Relaxed structures: YPd3Se4

One point defect at a time was put into YPd3Se4: Pd-on-Se antisite; Pd vacancy; O interstitial. The perfect cell has 32 atoms. Its lattice was held, and the atoms relaxed.

A neutral Pd-on-Se antisite in YPd3Se4 (Pm-3n), 32-atom cell, relaxed in r2SCAN:
{"group": "R32", "cell": {"a": 9.887, "c": 24.219}, "sites": [["Pd", "3b", 0, 0, 0.5], ["Pd", "9d", 0, 0.25, 0], ["Pd", "9e", 0, 0.2579, 0.5], ["Pd", "18f", 0.0115, 0.754, 0.2481], ["Se", "3a", 0, 0, 0], ["Se", "6c", 0, 0, 0.2489], ["Se", "9d", 0, 0.4976, 0], ["Se", "9e", 0, 0.5083, 0.5], ["Se", "18f", 0.0081, 0.5026, 0.2495], ["Y", "6c", 0, 0, 0.1261], ["Y", "6c", 0, 0, 0.374]]}

A neutral Pd-on-Se antisite in YPd3Se4 (Pm-3n), 32-atom cell, relaxed in PBEsol:
{"group": "R32", "cell": {"a": 9.782, "c": 23.961}, "sites": [["Pd", "3b", 0, 0, 0.5], ["Pd", "9d", 0, 0.249, 0], ["Pd", "9e", 0, 0.2597, 0.5], ["Pd", "18f", 0.0162, 0.7564, 0.2473], ["Se", "3a", 0, 0, 0], ["Se", "6c", 0, 0, 0.2498], ["Se", "9d", 0, 0.4961, 0], ["Se", "9e", 0, 0.5099, 0.5], ["Se", "18f", 0.0068, 0.5018, 0.2495], ["Y", "6c", 0, 0, 0.1269], ["Y", "6c", 0, 0, 0.3758]]}

A neutral Pd vacancy in YPd3Se4 (Pm-3n), 32-atom cell, relaxed in r2SCAN:
{"group": "I-42m", "cell": {"a": 9.887, "c": 13.983}, "sites": [["Pd", "2a", 0, 0, 0], ["Pd", "4e", 0, 0, 0.2455], ["Pd", "16j", 0.1192, 0.3805, 0.3765], ["Se", "8f", 0, 0.2514, 0], ["Se", "8g", 0, 0.2497, 0.5], ["Se", "16j", 0.0008, 0.2507, 0.7501], ["Y", "8i", 0.2442, 0.2442, 0.6207]]}

A neutral Pd vacancy in YPd3Se4 (Pm-3n), 32-atom cell, relaxed in PBEsol:
{"group": "I-42m", "cell": {"a": 9.782, "c": 13.834}, "sites": [["Pd", "2a", 0, 0, 0], ["Pd", "4e", 0, 0, 0.2409], ["Pd", "16j", 0.1174, 0.3801, 0.3767], ["Se", "8f", 0, 0.252, 0], ["Se", "8g", 0, 0.2462, 0.5], ["Se", "16j", 0.0015, 0.2511, 0.7509], ["Y", "8i", 0.2465, 0.2465, 0.6209]]}

A neutral O interstitial in YPd3Se4 (Pm-3n), 32-atom cell, spin-polarized, relaxed in r2SCAN:
{"group": "I-42m", "cell": {"a": 9.887, "c": 13.983}, "sites": [["O", "2a", 0, 0, 0], ["Pd", "4c", 0, 0.5, 0], ["Pd", "4d", 0, 0.5, 0.25], ["Pd", "8i", 0.1275, 0.1275, 0.1247], ["Pd", "8i", 0.1277, 0.1277, 0.6254], ["Se", "8f", 0, 0.2555, 0], ["Se", "8g", 0, 0.2505, 0.5], ["Se", "16j", 0.0001, 0.2502, 0.2493], ["Y", "8i", 0.2491, 0.2491, 0.8754]]}

A neutral O interstitial in YPd3Se4 (Pm-3n), 32-atom cell, spin-polarized, relaxed in PBEsol:
{"group": "I-42m", "cell": {"a": 9.782, "c": 13.834}, "sites": [["O", "2a", 0, 0, 0], ["Pd", "4c", 0, 0.5, 0], ["Pd", "4d", 0, 0.5, 0.25], ["Pd", "8i", 0.1289, 0.1289, 0.1248], ["Pd", "8i", 0.1297, 0.1297, 0.6253], ["Se", "8f", 0, 0.2545, 0], ["Se", "8g", 0, 0.2508, 0.5], ["Se", "16j", 0.0006, 0.2504, 0.7508], ["Y", "8i", 0.2499, 0.2499, 0.375]]}
